Relaxed surfaces of TiW6N28Si14K (P-6)

Miller indices refer to the conventional cell with roughly a = 7.7 Å, c = 11.8 Å. A slab's termination, or an adsorbate's site, needn't be the most stable one. Unless it was free, the lattice is the bulk crystal's, which may come from another functional.

A (0001) slab (2 K, 56 N, 28 Si, 2 Ti and 12 W atoms), relaxed in r2SCAN+rVV10:
100
Lattice="7.661 0 0 0 13.2692 0 0 0 27.4678" pbc="T T F"
K 0.008 13.266 7.929
N 1.63 0.312 10.247
N 6.578 1.25 10.243
N 3.831 2.206 10.247
N 1.093 3.149 10.245
N 6.019 4.1 10.237
N 3.281 5.053 10.245
N 0.544 6.001 10.238
N 5.469 6.951 10.244
N 2.735 7.901 10.248
N -0.001 8.852 10.247
N 4.927 9.801 10.244
N 7.12 11.706 10.245
N 2.185 10.75 10.252
N 4.383 12.641 10.251
Si 7.659 4.426 10.75
Si 7.109 7.263 10.747
Si 3.285 0.633 10.775
Si 0.552 1.59 10.832
Si 5.473 2.531 10.762
Si 2.737 3.481 10.757
Si 4.922 5.373 10.769
Si 2.188 6.32 10.771
Si 4.376 8.211 10.774
Si 1.644 9.157 10.76
Si 6.564 10.107 10.764
Si 3.832 11.055 10.768
Si 1.101 11.997 10.836
Si 6.012 12.952 10.834
N 3.271 0.628 12.494
N 0.551 1.582 12.522
N 5.48 2.512 12.483
N 2.737 3.474 12.482
N 0 4.417 12.479
N 4.935 5.356 12.482
N 2.172 6.317 12.485
N 7.108 7.269 12.475
N 4.383 8.234 12.487
N 1.643 9.163 12.486
N 6.573 10.127 12.487
N 3.83 11.064 12.493
N 1.098 12.002 12.526
N 6.012 12.952 12.523
W 4.913 0.94 13.745
W 2.188 1.91 13.746
W 7.118 2.844 13.739
W 4.39 3.784 13.722
W 1.638 4.743 13.722
W 6.565 5.682 13.718
Ti 3.83 6.635 13.704
W 1.082 7.575 13.723
W 6.019 8.544 13.722
W 3.288 9.479 13.729
W 0.56 10.419 13.746
W 5.469 11.377 13.746
Ti 0 0 13.764
W 2.734 12.317 13.75
N 4.928 5.367 14.942
N 2.182 6.318 14.945
N 4.381 8.216 14.946
N 3.278 0.635 14.993
N 0.553 1.599 14.981
N 5.474 2.529 14.982
N 2.743 3.493 14.981
N -0.001 4.429 14.975
N 7.102 7.263 14.974
N 1.649 9.146 14.985
N 6.567 10.108 14.986
N 3.831 11.051 14.989
N 1.105 11.991 14.986
N 6.003 12.951 14.983
Si 4.932 5.363 16.631
Si 2.182 6.318 16.634
Si 4.382 8.224 16.636
Si 3.279 0.629 16.721
Si 0.546 1.577 16.694
Si 5.474 2.522 16.708
Si 2.734 3.472 16.703
Si 0.002 4.42 16.7
Si 7.116 7.268 16.693
Si 1.642 9.166 16.706
Si 6.568 10.116 16.711
Si 3.828 11.061 16.718
Si 1.091 12.007 16.699
Si 6.019 12.954 16.697
N 1.639 0.316 17.224
N 6.565 1.267 17.219
N 3.83 2.217 17.221
N 1.097 3.167 17.224
N 6.016 4.116 17.216
N 3.289 5.071 17.222
N 0.552 6.007 17.217
N 5.46 6.947 17.221
N 2.747 7.885 17.225
N 0 8.84 17.221
N 4.923 9.783 17.223
N 2.189 10.734 17.231
N 7.111 11.688 17.222
N 4.375 12.636 17.229
K 3.839 6.632 19.539

A (0001) slab (1 K, 28 N, 14 Si, 1 Ti and 6 W atoms, net moment 0.2 μB), relaxed in r2SCAN+rVV10 with the first 21 atoms held:
50
Lattice="7.661 0 0 -3.8305 6.6346 0 0 0 25.0042" pbc="T T F"
Si 3.282 0.631 10.756
Si 0.55 1.586 10.81
Si 5.473 2.527 10.756
Si 2.736 3.476 10.756
Si 0 4.423 10.756
Si -2.732 5.365 10.81
Si 2.182 6.318 10.81
N 3.273 0.632 12.483
N 0.552 1.59 12.507
N 5.478 2.518 12.483
N 2.741 3.485 12.483
N 0 4.423 12.485
N -2.729 5.362 12.507
N 2.177 6.317 12.507
Ti 0 0 13.734
W 4.911 0.941 13.734
W 2.19 1.911 13.734
W -0.543 2.845 13.734
W 4.391 3.783 13.734
W 1.638 4.742 13.734
W -1.095 5.683 13.734
K 0 0 7.923
N 1.628 0.313 10.213
N 6.576 1.254 10.213
N 3.83 2.212 10.222
N 1.095 3.155 10.221
N -1.645 4.109 10.221
N 3.287 5.068 10.213
N 0.551 6.005 10.221
N 3.277 0.632 14.974
N 0.553 1.594 14.959
N 5.475 2.521 14.974
N 2.74 3.481 14.974
N 0 4.423 14.974
N -2.726 5.358 14.959
N 2.173 6.316 14.959
Si 3.28 0.63 16.714
Si 0.547 1.578 16.686
Si 5.475 2.526 16.714
Si 2.736 3.479 16.714
Si 0 4.423 16.717
Si -2.738 5.372 16.686
Si 2.19 6.32 16.686
N 1.64 0.315 17.192
N 6.568 1.262 17.192
N 3.83 2.212 17.197
N 1.095 3.159 17.2
N -1.642 4.107 17.2
N 3.284 5.057 17.192
N 0.547 6.004 17.2

A (10-10) slab (2 K, 56 N, 28 Si, 2 Ti and 12 W atoms, net moment 1.7 μB), relaxed in r2SCAN+rVV10 with the first 40 atoms held:
100
Lattice="7.661 0 0 0 11.9078 0 0 0 28.5073" pbc="T T F"
N 4.382 1.227 11.872
Si 4.381 2.924 11.877
Si 4.381 8.984 11.877
N 4.382 10.681 11.872
N 2.744 3.49 12.207
N 2.744 8.418 12.207
W 1.081 0 12.522
N 7.103 1.251 12.831
Si 7.113 2.977 12.831
Si 7.113 8.93 12.831
N 7.103 10.657 12.831
N 5.461 3.49 13.149
N 5.461 8.418 13.149
Ti 3.83 0 13.463
K 3.83 5.954 13.463
N 2.177 1.227 13.78
Si 2.182 2.924 13.779
Si 2.182 8.984 13.779
N 2.177 10.681 13.78
N 0.55 3.486 14.093
N 0.55 8.422 14.093
W 6.566 0 14.415
N 4.932 1.227 14.736
Si 4.929 2.924 14.732
Si 4.929 8.984 14.732
N 4.932 10.681 14.736
N 3.286 3.49 15.031
N 3.286 8.418 15.031
W 1.638 0 15.355
N 0 1.249 15.674
Si 0 2.978 15.674
Si 0 8.93 15.674
N 0 10.659 15.674
N 6.017 3.486 15.989
N 6.017 8.422 15.989
W 4.391 0 16.314
N 2.741 1.251 16.613
Si 2.736 2.977 16.621
Si 2.736 8.93 16.621
N 2.741 10.657 16.613
W 2.753 0 7.834
N 1.328 1.294 7.858
N 1.328 10.613 7.858
Si 0.975 2.848 8.36
N 7.158 3.503 8.447
N 7.158 8.405 8.447
Si 0.975 9.06 8.36
W 5.485 0 8.749
N 3.921 1.277 8.971
Si 3.862 3.034 9.026
Si 3.862 8.874 9.026
N 3.921 10.631 8.971
N 2.211 3.473 9.395
N 2.211 8.435 9.395
W 0.532 0 9.578
N 6.582 1.249 9.949
Si 6.578 3.04 9.934
Si 6.578 8.868 9.934
N 6.582 10.659 9.949
N 4.935 3.483 10.327
N 4.935 8.425 10.327
W 3.31 0 10.586
N 1.639 1.232 10.905
N 1.639 10.676 10.905
Si 1.635 2.984 10.97
Si 1.635 8.923 10.97
N 7.658 3.463 11.271
N 7.658 8.445 11.271
W 6.034 0 11.549
N 1.09 3.436 16.907
N 1.09 8.471 16.907
W 7.146 0 17.277
N 5.493 1.218 17.59
Si 5.454 3 17.555
Si 5.454 8.908 17.555
N 5.493 10.69 17.59
N 3.835 3.471 17.827
N 3.835 8.437 17.827
W 2.242 0 18.234
N 0.587 1.211 18.586
Si 0.607 2.999 18.581
Si 0.607 8.909 18.581
N 0.587 10.697 18.586
N 6.588 3.465 18.78
N 6.588 8.442 18.78
W 4.86 0 19.242
N 3.326 1.257 19.396
N 3.326 10.651 19.396
Si 3.221 3.019 19.521
Si 3.221 8.889 19.521
N 1.661 3.567 19.708
N 1.661 8.341 19.708
Ti 7.502 0 20.132
Si 5.756 2.868 20.166
Si 5.756 9.04 20.166
N 6.086 1.256 20.447
N 6.086 10.652 20.447
N 4.385 3.609 20.601
N 4.385 8.299 20.601
K 2.745 5.954 20.782

A (10-11) slab (2 K, 56 N, 28 Si, 2 Ti and 12 W atoms, net moment 2.9 μB), relaxed in r2SCAN+rVV10 with the first 46 atoms held:
100
Lattice="7.661 0 0 3.8305 13.6314 0 0 0 29.7273" pbc="T T F"
W 6.02 8.103 12.235
N 9.308 9.492 12.313
Si 6.567 11.466 12.317
N 7.103 6.387 12.744
N 8.211 3.821 12.758
Si 2.182 4.465 12.757
N 4.925 11.755 12.844
W 8.742 7.631 13.083
N 4.382 9.019 13.112
Si 9.303 11.004 13.146
N 3.286 3.361 13.576
Si 4.929 4.001 13.59
N 2.177 5.947 13.584
N 7.661 11.295 13.669
Ti 3.83 7.173 13.904
Si 4.381 10.499 13.942
N 7.103 8.574 13.962
N 6.017 2.898 14.414
Si 7.661 3.495 14.387
N 4.932 5.482 14.419
N 10.405 10.833 14.506
W 6.566 6.71 14.736
N 9.838 8.09 14.778
Si 7.113 10.081 14.802
N 1.095 2.435 15.246
Si 2.736 3.035 15.214
N 7.661 5.006 15.228
N 5.461 10.374 15.329
W 9.299 6.252 15.558
N 4.932 7.625 15.613
Si 9.843 9.573 15.604
Si 5.473 2.573 16.043
N 2.741 4.547 16.047
N 3.83 1.975 16.071
N 8.211 9.912 16.152
W 4.391 5.785 16.395
N 7.661 7.187 16.444
Si 4.929 9.11 16.436
K 3.83 12.374 16.802
N 6.575 1.506 16.904
Si 8.211 2.161 16.892
N 5.478 4.077 16.891
N 3.286 9.459 16.973
W 7.118 5.329 17.215
N 2.741 6.733 17.265
Si 7.661 8.698 17.286
N 7.154 6.535 7.825
Si 8.628 7.159 8.071
N 8.966 8.762 8.403
Si 3.857 6.66 8.554
N 2.203 6.111 8.671
W 10.414 9.902 8.979
N 3.914 8.238 9.336
Si 6.571 6.227 9.352
N 4.932 5.646 9.477
N 8.956 11.018 9.625
W 5.471 9.456 9.77
N 6.576 7.787 10.229
N 7.656 5.208 10.314
Si 1.632 5.779 10.288
W 8.191 9.062 10.514
N 3.923 10.493 10.57
Si 8.609 12.128 10.814
N 2.738 4.756 11.134
Si 4.38 5.36 11.1
N 9.296 7.349 11.073
N 7.137 12.663 11.271
W 3.304 8.577 11.392
N 6.571 9.959 11.433
Si 3.849 11.974 11.476
Si 7.1 4.871 11.908
N 4.374 6.894 11.9
N 5.463 4.3 11.953
N 9.862 12.199 12.01
K 1.986 1.041 12.576
N 1.576 1.054 17.585
Si 3.166 1.537 17.739
N 8.206 3.661 17.766
N 6.019 8.979 17.761
W 2.236 4.849 18.066
N 5.48 6.231 18.095
Si 2.728 8.253 18.15
N 4.357 0.561 18.433
Si 5.702 1.446 18.416
N 3.263 3.189 18.464
N 8.741 8.505 18.591
Si 5.448 7.815 18.931
W 4.826 4.387 18.968
N 8.227 5.738 18.955
N 6.067 2.718 19.416
N 3.837 8.097 19.424
Ti 7.493 3.956 19.748
N 3.348 5.409 19.707
Si 8.256 7.3 19.821
N 6.586 7.628 20.216
N 6.072 4.903 20.59
Si 3.227 6.898 20.724
N 9.296 7.188 21.079
Si 5.77 6.447 21.166
N 4.404 6.84 21.915

A (21-31) slab (5 K, 140 N, 70 Si, 5 Ti and 30 W atoms, net moment 0.4 μB), relaxed in r2SCAN+rVV10 with the first 100 atoms held:
250
Lattice="14.1593 0 0 -3.7969 17.4199 0 0 0 29.0451" pbc="T T F"
N 5.061 10.944 12.15
N 8.735 12.608 12.14
N 2.097 15.841 12.117
Si 0.752 2.68 12.16
K 1.21 9.388 12.19
Si 11.091 8.084 12.336
N -0.674 15.562 12.342
W -2.611 14.792 12.369
N 1.213 4.332 12.5
N 4.887 5.988 12.51
N -1.744 9.233 12.465
Si 7.309 13.458 12.494
Si 7.241 1.468 12.688
W 7.705 8.189 12.714
N 9.644 8.955 12.695
N 8.557 2.611 12.813
Si 3.461 6.84 12.856
N 7.722 15.133 12.86
N -2.774 16.812 12.857
N 5.787 2.324 13.049
W 3.842 1.554 13.055
Si -0.446 12.306 13.05
Si 13.727 0.257 13.213
N 3.87 8.522 13.191
N 7.539 10.207 13.211
N 0.91 13.413 13.167
Si 9.905 5.658 13.387
Ti 10.362 12.366 13.417
N -1.871 13.159 13.401
N 11.222 6.801 13.517
N 0.03 1.91 13.553
N 3.682 3.576 13.565
Si 6.083 11.063 13.563
N 8.451 6.521 13.733
Si 2.213 16.49 13.743
W 6.511 5.748 13.768
N 7.375 0.178 13.876
Si 2.233 4.447 13.915
N 6.545 12.725 13.904
N 10.225 14.386 13.906
Si -1.635 9.872 14.105
W -1.132 16.559 14.114
N 0.784 17.338 14.088
N 2.693 6.1 14.25
N 6.346 7.773 14.249
N -0.274 10.987 14.207
Si 8.795 15.231 14.255
Si 8.722 3.234 14.439
W 9.178 9.936 14.483
N 11.096 10.718 14.458
N 2.518 1.146 14.594
N 10.039 4.379 14.57
Si 4.897 8.638 14.614
K 5.355 15.345 14.644
N 9.206 16.901 14.604
W 5.331 3.329 14.823
N 7.268 4.1 14.796
Si 1.076 14.041 14.79
Si 1.092 1.996 14.948
N 2.401 15.19 14.919
N 5.358 10.289 14.954
N 9.032 11.945 14.964
Si 11.386 7.425 15.141
N -0.37 14.912 15.149
W -2.309 14.146 15.168
N 1.504 3.67 15.314
N 5.167 5.349 15.31
N -1.457 8.569 15.267
Si 7.606 12.797 15.31
Si 7.496 0.843 15.504
W 7.987 7.511 15.509
N 9.932 8.282 15.503
N 8.852 1.951 15.621
N 8.015 14.479 15.645
Si 3.713 6.214 15.667
N -2.475 16.164 15.665
Si -0.109 11.616 15.841
Ti 4.145 0.903 15.871
N 6.071 1.696 15.854
N 4.175 7.867 16.007
N 7.827 9.533 16.019
N 1.208 12.758 15.971
Si 10.228 17.02 16.017
Si 10.155 5.027 16.197
W 10.656 11.705 16.222
N -1.563 12.479 16.187
N 11.52 6.135 16.33
N 0.328 1.262 16.357
N 4.008 2.923 16.36
Si 6.378 10.404 16.369
N 8.726 5.875 16.542
W 6.81 5.096 16.568
Si 2.509 15.829 16.558
Si 2.578 3.768 16.709
N 6.838 12.057 16.703
N 10.491 13.731 16.703
N 3.871 16.944 16.661
Si -1.292 9.192 16.893
W -0.837 15.893 16.937
N 1.081 16.675 16.912
N 7.759 7.673 7.933
N 10.666 8.047 7.962
Si 9.329 7.132 8.071
W 5.939 7.018 8.232
N 3.945 1.094 8.313
N 6.845 1.419 8.307
Si 5.495 0.526 8.424
Ti 2.137 0.498 8.516
N 5.608 8.938 8.46
N 10.434 11.843 8.611
N -0.837 12.235 8.66
N 1.807 2.382 8.797
Si 8.204 4.471 8.807
Si -2.155 11.296 8.75
W 8.624 11.284 8.938
N 6.67 5.27 8.977
N 9.459 5.678 9.011
N 8.235 13.153 9.143
W 4.796 4.671 9.231
Si 4.549 9.972 9.224
Si 0.495 15.318 9.154
N 1.791 16.478 9.346
N 4.727 11.574 9.386
N -1.043 16.125 9.422
N 4.425 6.598 9.522
Si 10.828 8.706 9.475
Si 0.739 3.354 9.567
W -2.914 15.405 9.639
N -2.046 9.854 9.706
Si 7 2.078 9.822
N 0.809 4.97 9.81
W 7.387 8.845 9.793
N 9.322 9.566 9.871
Si 7.17 14.183 9.915
N -3.15 17.389 9.926
N 8.28 3.247 10.042
Si 3.072 7.527 10.036
N 7.399 15.779 10.09
W 3.539 2.202 10.158
N 5.482 2.956 10.195
Si -0.652 12.891 10.174
Si 13.388 0.891 10.374
N 3.585 9.156 10.435
N 7.217 10.82 10.38
N 0.61 14.07 10.38
W 10.056 13.051 10.525
Si 9.58 6.336 10.622
N -2.158 13.772 10.575
N 3.373 4.213 10.694
N 10.939 7.44 10.749
Si 5.722 11.74 10.707
N -0.274 2.553 10.751
N 8.13 7.209 10.912
Ti 6.224 6.398 10.968
Si 1.99 17.111 10.956
N 7.065 0.851 11.096
Si 1.909 5.118 11.061
N 6.244 13.348 11.114
N 9.883 15.038 11.096
N 4.284 0.565 11.255
Si -1.921 10.537 11.313
W -1.443 17.203 11.264
K 12.659 5.131 11.364
N 6.081 8.422 11.407
N -0.574 11.646 11.449
Si 8.372 15.944 11.426
N 2.398 6.754 11.47
Si 8.409 3.882 11.643
W 8.866 10.584 11.645
N 10.781 11.394 11.6
N 12.721 0.138 11.805
N 2.207 1.805 11.751
N 9.745 5.034 11.773
Si 4.655 9.288 11.831
W 5.024 3.962 11.993
N 6.956 4.758 11.979
Si 0.794 14.686 11.985
N 3.015 5.427 17.014
N -0.016 10.33 16.976
N 6.66 7.101 17.062
Si 9.015 14.617 17.096
Si 9.024 2.482 17.314
N 10.302 3.723 17.341
K -0.803 3.861 17.298
W 9.458 9.261 17.298
N 11.377 10.046 17.282
N 2.842 0.453 17.433
Si 5.197 7.981 17.396
N 9.534 16.239 17.367
W 5.605 2.647 17.64
N 7.537 3.431 17.67
N 5.669 9.624 17.733
Si 1.378 13.3 17.666
N 2.625 14.524 17.707
Si 1.391 1.358 17.753
N 9.318 11.279 17.781
N 1.801 3.002 18.045
Si 11.675 6.734 18.012
N -1.182 7.887 18.046
W -2.051 13.428 17.997
N -0.117 14.228 18.042
Si 7.84 12.217 18.108
N 5.477 4.66 18.15
Si 8.003 0.126 18.37
N 9.195 1.269 18.381
Ti 8.282 6.842 18.398
N 10.197 7.61 18.375
N 8.298 13.824 18.421
N 6.364 0.911 18.533
Si 3.938 5.505 18.538
N -2.165 15.453 18.505
W 4.576 0.314 18.701
Si 0.256 10.972 18.676
N 1.532 12.039 18.709
Si 10.457 4.568 18.833
N 4.436 7.199 18.754
N 8.133 8.836 18.885
N -1.311 11.766 18.918
Si 10.453 16.324 18.888
N 11.835 5.413 19.028
N 0.6 0.571 19.083
N 4.245 2.23 19.054
W 10.996 11.147 19.091
Si 6.65 9.729 19.223
Si 2.848 15.434 19.159
W 7.177 4.625 19.353
N 10.699 13.031 19.433
N 4.223 16.218 19.392
Si -0.946 8.782 19.504
N 7.104 11.386 19.464
Si 2.812 3.187 19.601
N 9.01 4.881 19.571
N 0.41 9.625 19.7
W -0.481 15.472 19.723
N 3.213 4.78 19.799
K 3.149 10.13 19.821
N 1.367 15.958 19.805
Si 5.576 7.47 20.007
W 9.873 8.827 20.036
Si 9.283 14.048 19.984
N 6.677 6.236 20.136
N 11.721 9.195 20.148
N 9.738 15.618 20.161
Si 1.653 0.827 20.407
N 5.794 9.014 20.475
N -1.21 16.857 20.649
N 9.459 10.546 20.673
Si 8.263 11.733 20.695
N 2.087 2.304 20.827
N 8.495 13.223 21.214

A (20-21) slab (4 K, 112 N, 56 Si, 4 Ti and 24 W atoms, net moment 4.5 μB), relaxed in r2SCAN+rVV10 with the first 86 atoms held:
200
Lattice="7.661 0 0 3.8305 24.7225 0 0 0 29.9052" pbc="T T F"
K 3.83 3.955 12.135
Si 7.113 6.992 12.326
N 3.83 21.146 12.333
W 5.469 22.434 12.361
Si 4.929 0.696 12.545
N 5.461 6.412 12.495
N 4.382 11.299 12.53
N 7.661 13.642 12.538
N 7.103 8.655 12.789
W 8.742 9.943 12.827
Si 6.567 19.226 12.781
N 3.286 1.161 12.985
Si 4.381 12.933 12.99
N 4.925 18.65 12.953
N 3.83 23.551 13.003
N 6.572 20.891 13.236
Si 2.182 6.789 13.253
W 8.221 22.177 13.285
N 8.211 6.163 13.405
Si 7.661 0.495 13.467
N 7.103 11.065 13.461
N 2.744 13.39 13.46
N 2.177 8.424 13.71
Ti 3.83 9.691 13.733
Si 9.303 18.971 13.696
N 6.017 0.9 13.907
Si 7.113 12.728 13.924
N 7.661 18.397 13.863
N 6.572 23.302 13.908
Si 4.929 6.533 14.171
N 9.308 20.632 14.167
W 10.948 21.925 14.188
N 3.286 5.907 14.308
Si 2.736 0.24 14.379
N 2.177 10.787 14.368
N 5.461 13.137 14.368
N 4.932 8.167 14.63
Si 4.381 18.77 14.617
W 6.566 9.435 14.65
N 1.095 0.644 14.824
Si 2.182 12.422 14.823
N 10.405 18.136 14.783
N 9.308 23.043 14.838
Si 7.661 6.228 15.064
N 4.382 20.407 15.068
W 6.02 21.674 15.088
N 6.017 5.654 15.231
N 4.932 10.531 15.289
N 8.211 12.88 15.276
K 3.83 15.426 15.331
Si 9.303 24.708 15.294
N 7.661 7.894 15.529
Si 7.113 18.463 15.521
W 1.638 9.183 15.557
N 3.83 0.391 15.734
Si 4.929 12.167 15.741
N 5.461 17.883 15.691
N 4.382 22.77 15.726
Si 2.736 5.975 15.977
N 7.103 20.126 15.985
W 8.742 21.414 16.023
N 1.095 5.399 16.148
N 7.661 10.3 16.199
N 3.286 12.632 16.181
Si 4.381 24.404 16.186
N 2.741 7.64 16.432
Si 9.843 18.26 16.449
W 4.391 8.925 16.48
N 8.211 17.634 16.6
N 6.575 0.138 16.656
Si 7.661 11.966 16.663
N 7.103 22.536 16.656
Si 5.473 5.72 16.891
N 9.838 19.895 16.905
Ti 3.83 21.162 16.929
N 3.83 5.145 17.058
N 2.741 10.051 17.103
N 6.017 12.371 17.102
Si 7.113 24.199 17.12
N 5.478 7.381 17.362
W 7.118 8.674 17.384
Si 4.929 18.004 17.367
N 3.286 17.378 17.503
Si 2.736 11.711 17.575
N 9.838 22.258 17.564
N 5.461 24.608 17.564
N 8.968 21.851 7.728
N 7.173 7.677 7.965
N 8.99 9.981 7.994
Si 8.645 8.351 8.062
W 2.755 11.249 8.334
N 6.698 19.978 8.434
Si 8.24 20.497 8.358
Si 3.868 7.976 8.651
N 8.967 12.468 8.704
W 9.739 23.244 8.697
N 2.217 7.456 8.887
N 3.924 9.689 9.047
N 8.378 24.554 9.039
Si 3.342 20.166 9.104
W 5.468 10.989 9.201
N 9.358 19.624 9.348
Si 6.586 7.733 9.52
Si 8.662 13.835 9.614
K 5.821 16.73 9.573
N 11.026 21.86 9.568
W 4.878 23.172 9.661
N 4.944 7.189 9.78
N 3.901 12.129 9.8
N 7.177 14.463 9.869
Si 4.238 1.176 9.964
N 6.583 9.453 10.005
W 8.195 10.752 9.997
Si 6.08 20.038 9.989
Si 3.895 13.939 10.152
N 4.447 19.388 10.227
N 10.974 24.286 10.193
N 2.816 1.909 10.304
Si 1.641 7.501 10.535
N 6.017 21.705 10.469
Ti 7.656 22.982 10.543
Si 7.135 1.251 10.692
N 7.663 6.952 10.693
N 6.586 11.86 10.682
N 2.216 14.142 10.768
N 1.637 9.205 10.936
W 3.309 10.477 10.958
Si 8.765 19.727 10.989
N 5.473 1.594 11.134
N 7.116 19.165 11.137
N 5.989 24.059 11.128
Si 6.562 13.576 11.163
Si 4.394 7.304 11.426
N 8.746 21.407 11.396
W 10.397 22.672 11.425
Si 2.186 1.026 11.584
N 2.755 6.692 11.598
N 9.298 11.569 11.612
N 4.93 13.896 11.647
N 4.391 8.965 11.851
W 6.038 10.217 11.885
Si 3.847 19.472 11.871
N 9.869 18.905 12.047
N 0.542 1.387 12.071
Si 9.305 13.247 12.131
N 8.749 23.78 12.057
N 6.585 4.912 17.944
Si 8.266 5.411 17.878
N 4.957 19.665 17.871
W 6.598 20.895 17.879
N 5.483 9.754 18.031
N 8.75 12.071 17.971
Si 9.85 23.949 18.052
N 8.231 7.143 18.323
W 2.236 8.4 18.324
Si 7.753 17.622 18.318
N 6.065 17.155 18.376
N 8.19 24.321 18.449
Si 5.447 11.488 18.484
N 4.969 21.98 18.498
N 1.647 4.571 18.842
Si 3.212 5.151 18.776
N 7.696 19.375 18.776
W 9.355 20.636 18.778
N 3.829 11.867 18.875
Si 4.903 23.693 18.93
N 8.238 9.464 18.979
N 3.293 6.889 19.115
W 4.845 8.153 19.306
N 8.801 16.853 19.294
Si 2.705 17.375 19.254
N 10.96 24.117 19.347
Si 5.749 5.123 19.439
Si 8.257 11.187 19.44
N 10.435 19.173 19.528
N 7.695 21.702 19.474
N 4.372 4.305 19.687
W 4.282 20.482 19.746
N 3.34 9.321 19.779
N 6.593 11.594 19.773
K 2.68 2.179 19.907
Si 5.383 17.226 19.948
Si 7.735 23.427 19.933
N 6.079 6.606 20.125
Ti 7.502 7.881 20.149
N 3.898 16.728 20.233
N 10.525 21.63 20.215
N 6.05 23.822 20.247
Si 3.243 11.004 20.407
W 6.923 20.073 20.575
N 9.301 11.356 20.701
N 6.081 9.017 20.765
N 6.165 18.446 20.829
Si 10.357 23.312 20.895
Si 5.778 10.652 20.961
N 8.769 23.675 21.167
N 5.545 21.215 21.303
Si 5.235 22.881 21.455
N 4.41 11.219 21.587
N 3.88 23.474 22.07

A (10-10) slab (2 K, 56 N, 28 Si, 2 Ti and 12 W atoms, net moment 1 μB), relaxed in r2SCAN+rVV10 with the first 40 atoms held:
100
Lattice="7.661 0 0 0 11.9078 0 0 0 28.5144" pbc="T T F"
N 2.741 1.251 11.871
Si 2.736 2.977 11.879
Si 2.736 8.93 11.879
N 2.741 10.657 11.871
N 1.095 3.486 12.199
N 1.095 8.422 12.199
W 7.118 0 12.51
N 5.478 1.251 12.837
Si 5.473 2.977 12.828
Si 5.473 8.93 12.828
N 5.478 10.657 12.837
N 3.83 3.486 13.144
N 3.83 8.422 13.144
W 2.19 0 13.444
N 0.552 1.227 13.765
Si 0.55 2.924 13.77
Si 0.55 8.984 13.77
N 0.552 10.681 13.765
N 6.575 3.49 14.1
N 6.575 8.418 14.1
W 4.911 0 14.415
N 3.273 1.251 14.724
Si 3.282 2.977 14.724
Si 3.282 8.93 14.724
N 3.273 10.657 14.724
N 1.63 3.49 15.042
N 1.63 8.418 15.042
Ti 0 0 15.355
K 0 5.954 15.355
N 6.008 1.227 15.672
Si 6.013 2.924 15.672
Si 6.013 8.984 15.672
N 6.008 10.681 15.672
N 4.38 3.486 15.985
N 4.38 8.422 15.985
W 2.735 0 16.307
N 1.101 1.227 16.628
Si 1.098 2.924 16.625
Si 1.098 8.984 16.625
N 1.101 10.681 16.628
W 1.04 0 7.79
N 7.26 1.29 7.883
N 7.26 10.618 7.883
Si 6.974 2.855 8.37
Si 6.974 9.053 8.37
N 5.507 3.559 8.479
N 5.507 8.349 8.479
Ti 3.834 0 8.742
K 4.216 5.954 8.654
N 2.252 1.255 8.89
N 2.252 10.653 8.89
Si 2.199 2.977 9.011
Si 2.199 8.931 9.011
N 0.56 3.479 9.384
N 0.56 8.429 9.384
W 6.579 0 9.603
N 4.958 1.231 9.934
N 4.958 10.677 9.934
Si 4.931 2.972 9.952
Si 4.931 8.936 9.952
N 3.289 3.479 10.301
N 3.289 8.428 10.301
W 1.669 0 10.583
N 0.018 1.239 10.901
N 0.018 10.669 10.901
Si 7.655 2.987 10.972
Si 7.655 8.921 10.972
N 6.013 3.466 11.265
N 6.013 8.442 11.265
W 4.392 0 11.545
N 7.112 3.449 16.884
N 7.112 8.459 16.884
W 5.486 0 17.258
N 3.847 1.219 17.581
Si 3.803 3.005 17.551
Si 3.803 8.903 17.551
N 3.847 10.689 17.581
N 2.188 3.484 17.822
N 2.188 8.424 17.822
W 0.656 0 18.274
N 6.583 1.218 18.554
Si 6.632 3.024 18.563
Si 6.632 8.884 18.563
N 6.583 10.69 18.554
N 4.956 3.47 18.758
N 4.956 8.437 18.758
W 3.217 0 19.226
N 1.724 1.283 19.365
N 1.724 10.625 19.365
Si 1.598 3.089 19.545
Si 1.598 8.819 19.545
N 0.011 3.511 19.71
N 0.011 8.397 19.71
W 5.854 0 20.042
Si 4.159 2.93 20.178
Si 4.159 8.978 20.178
N 4.553 1.306 20.458
N 4.553 10.602 20.458
N 2.77 3.572 20.635
N 2.77 8.335 20.635
